Relaxed structures from a DFT study of these cases:
- an O vacancy with added 2 H near the interface of amorphous Al2O3 on amorphous InGaZnO4
- an O vacancy near the interface of amorphous Al2O3 on amorphous InGaZnO4

They can include metastable forms and reference structures, such as a clean host or a free molecule. Learned potentials proposed many of the starting structures, and made any amorphous part.

A periodic cell (Al52Ga20H2In20O157Zn20, charge +2), relaxed in r2SCAN:
271
Lattice="11 0 0 0 11 0 0 0 25.6374" pbc="T T T"
O 7.618 9.541 0.235
Ga 8.289 3.793 0.333
O 0.326 9.966 0.253
In 2.594 3.971 0.482
Zn 6.941 0.323 0.587
Zn 3.665 0.543 0.676
O 5.721 7.202 0.653
Ga 5.705 5.32 1.127
O 8.969 5.37 1.093
In 3.58 7.512 1.101
In 9.442 9.123 1.122
O 5.942 3.282 1.188
In 10.962 6.176 1.19
O 1.404 7.746 1.155
O 3.851 5.401 1.332
O 3.393 9.758 1.495
O 3.138 2.232 1.579
O 9.06 2.674 1.606
Zn 10.955 2.905 1.653
O 0.458 1.002 1.767
Zn 1.528 9.67 1.862
O 5.657 0.345 2.094
O 0.913 4.472 2.175
Ga 5.802 2.103 2.553
O 9.681 7.542 2.594
O 8.868 10.54 2.611
O 6.375 5.566 2.938
Zn 8.448 5.81 2.954
Ga 10.446 0.314 3.133
O 4.307 7.715 3.134
In 4.455 9.9 3.322
Ga 2.863 1.977 3.354
Zn 8.776 2.8 3.511
O 0.472 9.721 3.532
O 1.084 6.691 3.755
O 7.105 1.926 3.866
O 4.591 2.639 3.877
Ga 1.334 4.817 3.947
O 2.99 0.269 3.963
Ga 10.806 7.985 4.015
Zn 4.987 4.644 4.055
O 9.188 4.504 4.246
O 1.654 2.902 4.33
Zn 2.894 7.117 4.337
In 6.039 7.327 4.345
O 6.199 9.393 4.295
In 7.615 10.899 4.406
O 9.997 1.451 4.477
O 3.177 5.151 4.585
Zn 1.761 10.213 4.988
O 7.917 6.906 5.107
O 3.028 8.797 5.261
Ga 5.627 2.227 5.511
Zn 10.978 2.74 5.602
O 6.081 4.051 5.624
O 0.7 4.69 5.779
O 10.743 8.055 5.851
O 8.847 10.047 5.86
In 8.142 4.94 5.95
O 6.511 0.736 6.077
In 2.667 3.826 6.24
O 5.132 6.745 6.215
O 3.962 2.081 6.507
Zn 0.243 6.294 6.645
In 8.652 8.143 6.743
O 0.927 10.594 6.714
In 3.913 8.188 7.03
O 1.329 2.396 7.146
O 9.556 2.459 7.114
In 9.833 0.312 7.153
Zn 2.58 0.718 7.23
Zn 5.503 5.208 7.446
O 9.409 6.165 7.362
O 1.798 7.31 7.526
Ga 0.776 8.89 7.508
O 4.089 10.275 7.635
O 7.365 4.46 7.839
O 3.796 4.34 7.938
In 6.233 10.703 7.892
O 6.946 8.642 8.014
Ga 4.219 2.577 8.397
O 10.098 8.866 8.374
O 8.186 0.307 8.54
In 7.857 2.523 8.479
O 5.869 1.808 8.564
In 0.096 2.908 8.727
Zn 8.612 5.458 9.001
O 1.826 9.425 9.143
O 10.671 0.867 9.168
O 2.993 1.258 9.203
O 4.168 8.053 9.16
O 5.769 5.68 9.525
Zn 2.211 7.347 9.485
Ga 3.715 9.889 9.514
O 9.425 3.786 9.671
In 6.243 7.679 9.721
Zn 1.17 10.977 9.924
Ga 9.935 8.009 10.008
O 5.462 10.462 10.11
O 1.405 3.671 10.207
O 8.415 6.919 10.316
O 0.404 6.971 10.345
O 4.355 3.098 10.356
In 9.088 0.345 10.504
Zn 5.77 1.514 10.601
O 7.648 1.918 10.599
Ga 4.566 4.891 10.601
Ga 2.627 2.377 10.777
O 2.986 6.104 10.839
O 9.674 9.46 11.224
O 1.472 1.035 11.418
In 1.004 5.293 11.438
O 3.234 9.668 11.474
In 8.903 3.187 11.682
O 5.624 7.771 11.825
Zn 5.054 10.191 12.022
Zn 8.56 6.038 12.203
Ga 4.026 6.862 12.241
O 9.791 1.382 12.256
O 10.206 4.731 12.418
O 5.189 1.21 12.506
O 4.705 5.171 12.474
H 4.319 1.706 12.579
O 7.539 4.447 12.612
O 3.016 2.599 12.704
Ga 2.118 9.29 12.858
Ga 9.721 9.059 13.035
Ga 1.606 1.461 13.164
O 8.382 7.743 13.179
O 0.469 8.336 13.209
Ga 6.592 8.044 13.409
O 3.049 7.748 13.476
O 1.366 5.379 13.595
O 6.196 9.841 13.553
Zn 3.912 3.992 13.768
O 1.753 10.766 13.922
O 7.596 2.029 14.101
O 0.566 2.546 14.206
Al 10.795 4.497 14.207
Al 7.388 3.881 14.299
Al 0.783 6.943 14.279
Ga 5.899 1.323 14.416
In 9.594 1.455 14.37
O 9.629 10.285 14.395
O 10.204 6.261 14.739
O 5.542 3.254 14.841
O 9.245 3.745 14.868
O 5.576 7.801 14.975
O 7.242 5.598 15.077
Al 5.289 9.966 15.097
O 3.568 9.491 15.246
Al 3.582 7.624 15.3
O 4.073 5.852 15.389
O 2.967 3.589 15.643
O 1.847 7.022 15.659
Al 2.133 10.496 15.701
Al 8.756 6.395 15.771
Al 1.266 2.62 16.02
O 0.549 4.338 16
Al 2.321 5.262 15.96
Al 5.777 6.19 16.044
Al 9.781 9.691 16.078
O 2.244 1.155 16.181
O 8.801 8.168 16.169
O 0.555 9.807 16.348
Al 4.601 3.367 16.427
O 10.481 1.908 16.481
Al 9.745 3.59 16.68
O 5.761 9.742 16.828
O 8.377 10.547 16.821
O 5.692 4.619 17.111
O 8.866 5.174 17.111
Al 7.376 8.862 17.133
O 7.988 2.758 17.171
O 3.923 7.699 17.237
O 6.796 7.04 17.314
O 2.869 10.287 17.601
H 6.115 0.189 17.651
Al 8.18 1.089 17.697
O 4.395 2.18 17.737
Al 7.324 4.319 17.675
O 2.486 5.312 17.739
Al 4.302 9.297 17.803
Al 2.696 1.208 18.027
O 1.559 2.72 17.975
Al 1.036 9.704 18.102
Al 2.754 6.94 18.335
O 6.522 0.661 18.423
O 10.307 3.6 18.481
O 1.441 8.063 18.534
Al 1.181 4.418 18.627
Al 10.96 1.907 18.71
O 10.297 9.259 18.67
O 1 0.355 18.786
O 0.157 5.854 18.828
O 9.408 0.972 18.919
O 7.252 8.865 18.891
Al 7.319 7.011 19.092
Al 9.508 5.165 19.243
O 7.563 4.877 19.313
O 9.041 6.94 19.333
Al 10.77 7.558 19.275
Al 5.151 1.738 19.376
O 4.701 9.393 19.581
O 3.472 1.038 19.71
Al 9.49 10.402 19.761
O 3.513 6.82 19.923
Al 6.474 10.034 19.996
O 1.928 4.347 20.309
O 6.043 6.568 20.262
O 0.549 2.022 20.449
O 6.09 2.936 20.353
Al 1.026 0.292 20.731
O 5.636 0.514 20.744
Al 6.234 4.778 20.746
O 8.037 10.515 20.697
Al 4.889 7.846 20.776
O 2.173 9.891 20.784
Al 3.833 10.646 20.849
O 9.868 4.8 20.947
Al 3.003 5.57 21.05
O 0.213 7.562 20.994
O 10.533 10.437 21.125
Al 1.369 3.118 21.491
O 6.275 8.916 21.491
O 4.456 4.679 21.559
Al 6.678 1.778 21.795
Al 1.739 8.278 21.787
Al 0.129 5.886 21.851
O 3.66 8.323 22.012
O 8.338 2.442 22.239
O 1.902 6.36 22.171
O 7.257 4.983 22.261
Al 7.662 9.75 22.255
Al 8.935 4.305 22.394
O 1.088 0.571 22.527
O 2.781 2.56 22.457
O 3.941 0.05 22.659
O 0.512 4.076 22.66
Al 4.214 3.509 22.89
Al 10.692 10.339 22.916
O 6.967 0.214 23.018
O 9.128 9.165 23.036
O 5.692 2.571 23.057
O 9.824 6.043 23.083
Al 2.557 0.962 23.303
O 0.843 8.948 23.285
O 5.076 6.498 23.514
Al 6.626 5.827 23.709
Al 4.169 7.944 23.652
Al 5.355 10.878 23.722
Al 9.306 7.54 23.804
Al 8.79 1.838 23.87
O 10.068 0.621 24.18
O 9.367 3.632 24.203
O 7.604 7.244 24.208
O 5.379 9.18 24.264
Al 0.148 3.993 24.355
O 4.105 3.58 24.655
O 2.846 8.032 24.766
O 2.227 0.591 24.952
Al 5.763 2.753 24.977
Al 1.081 8.439 25.037
O 5.206 0.935 25.121
O 7.544 2.023 25.141
O 6.71 4.649 25.068
O 1.026 5.214 25.234
Al 6.581 8.282 25.243
O 10.296 7.726 25.259
O 0.634 2.628 25.361
Al 0.529 0.791 25.528

A periodic cell (Al52Ga20H2In20O157Zn20, charge +2), relaxed in r2SCAN:
271
Lattice="11 0 0 0 11 0 0 0 25.6374" pbc="T T T"
O 7.612 9.545 0.236
Ga 8.27 3.783 0.348
O 0.32 9.962 0.253
In 2.583 3.969 0.496
Zn 6.939 0.331 0.57
O 5.71 7.208 0.644
Zn 3.667 0.534 0.674
Ga 5.704 5.328 1.131
O 8.968 5.351 1.103
In 3.576 7.513 1.096
O 1.401 7.737 1.147
In 9.433 9.109 1.135
O 5.959 3.278 1.192
In 10.961 6.164 1.195
O 3.849 5.402 1.332
O 3.386 9.749 1.495
O 3.153 2.224 1.577
O 9.041 2.65 1.613
Zn 10.936 2.9 1.661
O 0.451 0.997 1.77
Zn 1.523 9.652 1.864
O 5.634 0.34 2.06
O 0.919 4.458 2.171
Ga 5.8 2.087 2.549
O 9.701 7.522 2.597
O 8.869 10.506 2.638
O 6.389 5.572 2.926
Zn 8.463 5.792 2.977
Ga 10.452 0.284 3.133
O 4.337 7.721 3.132
In 4.474 9.895 3.311
Ga 2.892 1.955 3.352
Zn 8.763 2.768 3.522
O 0.487 9.7 3.544
O 1.11 6.672 3.744
O 7.093 1.865 3.882
O 4.612 2.627 3.884
Ga 1.361 4.8 3.949
O 3.009 0.251 3.985
Ga 10.822 7.955 4.03
Zn 5.019 4.641 4.064
O 9.214 4.464 4.245
O 1.677 2.888 4.3
Zn 2.923 7.093 4.323
In 6.082 7.336 4.344
O 6.202 9.417 4.335
O 9.992 1.418 4.476
In 7.662 10.876 4.487
O 3.203 5.128 4.583
Zn 1.775 10.184 5.004
O 7.963 6.884 5.085
O 3.033 8.761 5.276
Ga 5.726 2.217 5.498
Zn 0.025 2.703 5.552
O 6.158 4.041 5.574
O 0.739 4.653 5.786
O 10.762 8 5.863
O 8.925 10.007 5.881
In 8.168 4.91 5.955
O 6.646 0.791 6.212
In 2.729 3.781 6.24
O 5.171 6.706 6.181
O 4.094 2.057 6.527
Zn 0.245 6.241 6.664
In 8.697 8.1 6.773
O 0.979 10.536 6.751
In 3.931 8.122 7.015
In 9.912 0.291 7.149
O 1.381 2.32 7.053
O 9.601 2.431 7.096
Zn 2.7 0.686 7.217
O 9.4 6.101 7.378
Zn 5.567 5.242 7.477
O 1.795 7.223 7.545
Ga 0.828 8.834 7.558
O 4.135 10.202 7.71
O 7.365 4.365 7.839
O 3.892 4.326 7.908
O 6.983 8.592 7.969
In 6.286 10.66 7.992
Ga 4.349 2.579 8.409
O 10.163 8.772 8.434
In 7.918 2.45 8.499
O 8.283 0.274 8.573
In 0.132 2.94 8.616
O 5.94 1.73 8.811
Zn 8.533 5.439 9.029
O 3.05 1.364 9.123
O 4.14 7.823 9.098
O 10.776 0.888 9.166
O 1.864 9.358 9.168
Zn 2.209 7.155 9.5
O 9.424 3.75 9.638
O 5.929 5.725 9.563
Ga 3.764 9.618 9.553
Zn 1.391 0.076 9.743
In 6.263 7.79 9.78
O 1.423 3.688 10.029
Ga 10.077 7.919 10.08
O 5.611 9.984 10.088
O 4.42 3.193 10.375
O 8.503 6.906 10.354
In 9.249 0.289 10.492
O 0.507 6.852 10.502
Ga 2.69 2.452 10.713
Ga 4.71 4.966 10.653
O 7.841 1.82 10.758
Zn 5.911 1.857 10.859
O 3.077 6.043 10.932
O 9.755 9.434 11.261
O 1.832 0.912 11.359
O 3.335 9.541 11.469
In 1.229 5.076 11.599
In 9.086 3.219 11.668
O 5.684 7.614 11.89
Zn 5.055 10.431 11.956
Zn 8.534 6.085 12.196
O 10.173 1.443 12.321
Ga 4.074 6.806 12.373
O 5.089 1.317 12.476
O 2.373 3.161 12.478
O 10.35 4.7 12.5
O 7.641 4.431 12.573
O 4.792 5.108 12.553
Ga 2.121 9.307 12.798
Ga 1.128 1.563 12.877
Ga 9.725 9.064 13.073
O 8.373 7.776 13.22
O 0.459 8.355 13.277
Ga 6.577 8.108 13.418
O 3.025 7.75 13.5
O 6.139 9.889 13.54
Zn 3.871 3.743 13.569
O 1.613 10.817 13.795
O 1.407 5.393 13.921
O 7.549 2.037 14.045
Ga 5.782 1.357 14.253
O 0.502 2.564 14.309
Al 7.358 3.899 14.258
Al 10.767 4.517 14.304
In 9.518 1.49 14.443
Al 0.732 6.997 14.38
O 9.572 10.328 14.411
O 5.474 3.28 14.801
O 10.152 6.279 14.792
O 9.19 3.739 14.908
O 5.542 7.855 14.99
O 7.202 5.61 15.053
Al 5.219 10.017 15.068
O 3.485 9.546 15.216
Al 3.547 7.672 15.318
O 4.035 5.897 15.398
Al 1.977 10.442 15.512
H 3.099 1.419 15.565
O 2.91 3.557 15.624
O 1.815 7.144 15.741
Al 2.292 5.3 15.806
Al 8.687 6.424 15.795
O 2.275 1.152 16.007
Al 1.194 2.673 16.033
Al 5.738 6.213 16.012
O 0.444 4.335 16.11
Al 9.709 9.731 16.095
O 8.749 8.207 16.175
O 0.496 9.883 16.344
Al 4.556 3.426 16.409
O 10.46 1.892 16.55
Al 9.704 3.605 16.719
O 5.7 9.805 16.808
O 8.318 10.586 16.832
O 5.665 4.637 17.099
O 8.823 5.192 17.129
Al 7.298 8.886 17.111
O 7.968 2.777 17.204
O 3.901 7.769 17.235
O 6.774 7.047 17.285
H 6.071 0.223 17.638
O 2.45 5.322 17.643
O 2.842 10.386 17.617
Al 8.135 1.111 17.73
O 4.327 2.192 17.722
Al 7.286 4.339 17.683
Al 4.255 9.361 17.811
O 1.548 2.679 17.93
Al 1.022 9.741 18.094
Al 2.68 1.217 18.158
Al 2.71 6.95 18.264
O 6.47 0.699 18.414
O 10.3 3.618 18.504
Al 1.149 4.446 18.546
O 1.42 8.101 18.517
Al 10.916 1.916 18.715
O 10.275 9.294 18.651
O 0.978 0.379 18.799
O 0.133 5.887 18.803
O 9.368 0.987 18.947
O 7.177 8.876 18.867
Al 7.286 7.026 19.077
Al 9.485 5.2 19.237
O 7.533 4.909 19.315
O 9.013 6.976 19.318
Al 10.749 7.587 19.258
Al 5.142 1.761 19.382
O 4.66 9.431 19.587
O 3.462 1.088 19.778
Al 9.472 10.41 19.77
O 3.475 6.83 19.868
Al 6.439 10.036 20.006
O 1.907 4.347 20.244
O 6.008 6.586 20.248
O 6.078 2.959 20.344
O 0.532 2.031 20.45
O 5.63 0.532 20.745
Al 6.209 4.801 20.748
Al 4.844 7.854 20.748
O 8.014 10.485 20.69
Al 0.996 0.308 20.762
O 2.151 9.916 20.787
O 9.84 4.831 20.937
Al 3.816 10.658 20.877
Al 2.972 5.576 20.993
O 0.182 7.588 20.978
O 10.507 10.449 21.137
Al 1.354 3.15 21.466
O 4.423 4.694 21.537
O 6.234 8.922 21.49
Al 6.663 1.795 21.8
Al 0.099 5.909 21.836
Al 1.713 8.287 21.776
O 3.63 8.324 21.999
O 1.876 6.361 22.125
O 8.324 2.452 22.233
O 7.238 4.997 22.258
Al 7.633 9.745 22.257
Al 8.921 4.324 22.393
O 1.067 0.576 22.547
O 2.755 2.583 22.451
O 0.489 4.092 22.643
O 3.921 0.067 22.668
Al 4.19 3.536 22.887
Al 10.666 10.339 22.932
O 6.947 0.22 23.008
O 5.672 2.598 23.047
O 9.103 9.17 23.04
O 9.804 6.058 23.076
Al 2.537 0.989 23.312
O 0.819 8.943 23.281
O 5.056 6.496 23.504
Al 4.155 7.945 23.64
Al 6.608 5.833 23.713
Al 5.341 10.885 23.721
Al 9.288 7.547 23.811
Al 8.788 1.854 23.866
O 10.048 0.622 24.186
O 9.358 3.642 24.196
O 7.585 7.25 24.207
Al 0.142 3.994 24.347
O 5.367 9.184 24.253
O 4.086 3.586 24.655
O 2.835 8.036 24.756
O 2.22 0.599 24.959
Al 5.75 2.766 24.972
Al 1.069 8.435 25.036
O 5.198 0.948 25.11
O 7.535 2.031 25.128
O 6.694 4.653 25.068
O 1.02 5.213 25.227
Al 6.569 8.293 25.242
O 10.281 7.724 25.263
O 0.615 2.627 25.36
Al 0.521 0.79 25.536

A periodic cell (Al52Ga20H2In20O157Zn20, charge +3, net moment 1 μB), relaxed in r2SCAN:
271
Lattice="11 0 0 0 11 0 0 0 25.6374" pbc="T T T"
Ga 8.294 3.781 0.305
O 7.616 9.543 0.258
O 0.301 9.971 0.258
Zn 6.973 0.348 0.488
In 2.589 3.979 0.518
Zn 3.608 0.581 0.588
O 5.691 7.29 0.743
O 8.996 5.354 1.045
Ga 5.706 5.364 1.075
In 9.441 9.105 1.119
O 5.934 3.296 1.195
In 10.979 6.172 1.16
In 3.541 7.531 1.157
O 1.395 7.77 1.17
O 3.859 5.414 1.409
O 3.402 9.814 1.458
O 3.129 2.211 1.595
O 9.012 2.661 1.62
Zn 10.92 2.896 1.67
O 0.441 0.987 1.773
Zn 1.531 9.7 1.843
O 5.807 0.362 2.075
O 0.9 4.461 2.201
Ga 5.832 2.116 2.547
O 9.735 7.511 2.567
O 8.888 10.429 2.723
O 6.37 5.64 2.885
Zn 8.465 5.821 2.87
Ga 10.46 0.271 3.14
In 4.592 10.014 3.167
O 4.196 7.873 3.295
Ga 2.889 1.944 3.373
Zn 8.765 2.811 3.519
O 0.549 9.715 3.568
O 1.183 6.707 3.781
O 4.603 2.647 3.855
Zn 4.907 4.697 3.911
O 3.125 0.239 4.036
O 7.064 1.915 3.962
Ga 1.329 4.823 3.967
Ga 10.861 7.952 3.991
O 9.117 4.542 4.205
In 6.092 7.421 4.179
O 9.952 1.45 4.421
O 1.692 2.858 4.358
O 6.111 9.55 4.537
In 7.709 10.963 4.524
O 3.158 5.137 4.639
Zn 2.908 7.126 4.635
O 7.942 7.042 5.002
Zn 1.87 10.194 4.989
Ga 5.699 2.329 5.479
O 6.041 4.175 5.474
Zn 0.038 2.621 5.582
O 0.622 4.614 5.743
In 8.03 5.08 5.839
O 10.72 7.988 5.823
O 2.679 8.628 5.877
O 5.165 6.753 6.01
O 8.826 10.107 6.008
In 2.668 3.845 6.287
O 6.805 1.14 6.438
O 4.106 2.121 6.554
Zn 0.017 6.131 6.701
In 8.677 8.162 6.729
O 1.023 10.582 6.729
In 4.541 8.444 6.925
O 9.726 2.264 7.104
O 1.409 2.411 7.185
Ga 1.073 8.692 7.241
Zn 2.655 0.745 7.255
Zn 5.455 5.22 7.251
In 10.008 0.083 7.38
O 9.178 6.161 7.394
O 7.254 4.358 7.686
O 1.464 6.926 7.67
O 4.271 10.378 7.716
O 6.816 8.655 7.854
In 7.848 2.404 8.021
O 3.873 4.373 7.963
In 6.345 10.788 8.122
O 10.189 8.91 8.32
Ga 4.351 2.618 8.429
In 0.069 2.885 8.707
O 8.283 0.366 8.775
O 5.979 1.855 8.941
Zn 8.253 5.384 9.032
O 4.243 7.85 8.967
O 1.985 9.316 9.01
O 3.079 1.383 9.157
O 10.834 0.84 9.273
Zn 2.272 7.167 9.356
Ga 3.803 9.603 9.515
O 9.187 3.567 9.584
O 6.024 5.701 9.631
In 6.302 7.786 9.767
Zn 1.395 10.892 9.796
Ga 10.031 8.007 9.938
O 5.61 10.013 10.114
O 1.263 3.633 10.296
O 8.466 6.955 10.273
O 4.335 3.23 10.431
O 0.48 7.037 10.453
In 9.302 0.324 10.617
Ga 4.699 4.998 10.643
Ga 2.623 2.418 10.706
O 3.073 6.11 10.835
Zn 5.778 1.867 10.869
O 9.756 9.427 11.247
O 1.749 0.891 11.342
O 7.658 1.506 11.382
In 1.068 5.357 11.473
O 3.293 9.476 11.468
In 9.085 3.215 11.638
O 5.653 7.754 11.866
Zn 5.039 10.287 11.986
Zn 8.553 6.054 12.155
O 10.159 1.453 12.332
Ga 4.033 6.915 12.283
H 7.609 1.462 12.384
O 10.232 4.776 12.406
O 5.008 1.199 12.518
O 7.586 4.377 12.524
O 4.733 5.217 12.542
H 3.671 2.015 12.717
O 2.886 2.656 12.729
Ga 2.121 9.289 12.875
Ga 1.205 1.421 12.973
Ga 9.754 9.043 13.063
O 8.392 7.755 13.154
O 0.467 8.331 13.265
Ga 6.631 8.105 13.38
O 2.977 7.701 13.508
O 1.375 5.371 13.614
O 6.164 9.937 13.608
Zn 3.801 4.137 13.816
O 7.593 1.95 13.939
O 1.656 10.802 13.858
Ga 5.835 1.383 14.194
O 0.571 2.626 14.202
Al 7.391 3.903 14.244
Al 10.793 4.476 14.225
Al 0.749 6.925 14.304
O 9.594 10.309 14.392
In 9.59 1.462 14.505
O 10.166 6.227 14.732
O 5.556 3.212 14.806
O 9.201 3.693 14.844
O 5.552 7.812 14.905
O 7.217 5.616 14.994
Al 5.243 9.648 15.09
O 3.489 9.489 15.154
Al 3.465 7.606 15.342
O 4.046 5.877 15.401
O 2.978 3.62 15.638
O 1.778 7 15.706
Al 2.091 10.541 15.651
Al 8.714 6.406 15.777
Al 1.276 2.635 16.007
O 0.54 4.352 16.006
Al 2.276 5.258 16.019
Al 5.771 6.189 16.023
O 2.262 1.184 16.147
O 8.781 8.184 16.14
Al 9.756 9.707 16.103
O 0.537 9.837 16.319
O 10.508 1.924 16.445
Al 4.608 3.35 16.42
Al 9.706 3.564 16.706
O 5.738 9.715 16.754
O 8.339 10.564 16.805
O 5.703 4.614 17.055
O 8.813 5.14 17.069
Al 7.359 8.925 17.125
O 7.954 2.706 17.162
O 3.889 7.761 17.219
O 6.794 7.053 17.262
O 2.859 10.305 17.551
O 4.4 2.18 17.709
Al 7.303 4.271 17.689
Al 7.993 1.032 17.798
O 2.488 5.33 17.773
Al 4.322 9.367 17.815
Al 2.712 1.219 18.014
O 1.549 2.732 17.96
Al 1.032 9.717 18.073
Al 2.755 6.974 18.347
O 10.275 3.59 18.477
O 1.423 8.076 18.521
O 6.502 0.615 18.62
Al 1.176 4.422 18.648
O 10.276 9.263 18.618
Al 10.938 1.899 18.706
O 1 0.358 18.773
O 0.131 5.849 18.806
O 9.396 0.957 18.866
O 7.225 8.88 18.875
Al 7.299 7.047 19.067
Al 9.485 5.166 19.249
Al 5.201 1.692 19.346
O 7.551 4.865 19.308
O 9.022 6.941 19.3
Al 10.755 7.562 19.252
O 4.689 9.431 19.582
O 3.486 1.038 19.684
Al 9.484 10.406 19.735
O 3.506 6.851 19.927
Al 6.477 10.178 19.908
O 6.033 6.586 20.242
O 1.916 4.37 20.325
O 0.547 2.032 20.433
O 6.044 2.967 20.36
Al 1.024 0.295 20.712
Al 6.212 4.798 20.744
O 8.046 10.537 20.693
Al 4.904 7.903 20.76
O 2.184 9.907 20.796
O 5.587 0.541 20.862
O 9.857 4.814 20.947
Al 3.843 10.681 20.861
O 0.207 7.567 20.971
Al 2.993 5.606 21.061
O 10.541 10.416 21.091
Al 1.353 3.127 21.49
O 6.262 8.957 21.475
O 4.442 4.731 21.601
Al 6.635 1.825 21.784
Al 0.115 5.903 21.848
Al 1.738 8.292 21.776
O 3.662 8.304 22.023
O 8.306 2.472 22.216
O 1.881 6.378 22.183
Al 7.644 9.771 22.227
O 7.241 5.011 22.263
Al 8.919 4.32 22.39
O 1.047 0.595 22.51
O 2.765 2.574 22.467
O 3.897 0.043 22.693
O 0.493 4.078 22.664
Al 4.187 3.536 22.906
Al 10.669 10.338 22.886
O 9.111 9.171 23.021
O 7 0.24 23.06
O 5.671 2.605 23.079
O 9.809 6.054 23.082
Al 2.517 0.969 23.287
O 0.835 8.964 23.277
O 5.066 6.518 23.642
Al 6.622 5.848 23.711
Al 4.154 7.967 23.671
Al 5.352 10.898 23.698
Al 8.742 1.818 23.825
Al 9.292 7.554 23.798
O 10.034 0.62 24.17
O 9.346 3.631 24.193
O 7.598 7.253 24.245
O 5.369 9.208 24.27
Al 0.132 3.988 24.356
O 4.082 3.599 24.683
O 2.836 8.054 24.797
O 2.163 0.609 24.933
Al 5.739 2.767 24.98
Al 1.071 8.457 25.024
O 5.194 0.948 25.118
O 7.528 2.051 25.127
O 6.696 4.683 25.089
O 1.042 5.197 25.237
O 10.302 7.725 25.248
Al 6.555 8.302 25.246
O 0.58 2.631 25.391
Al 0.471 0.798 25.513
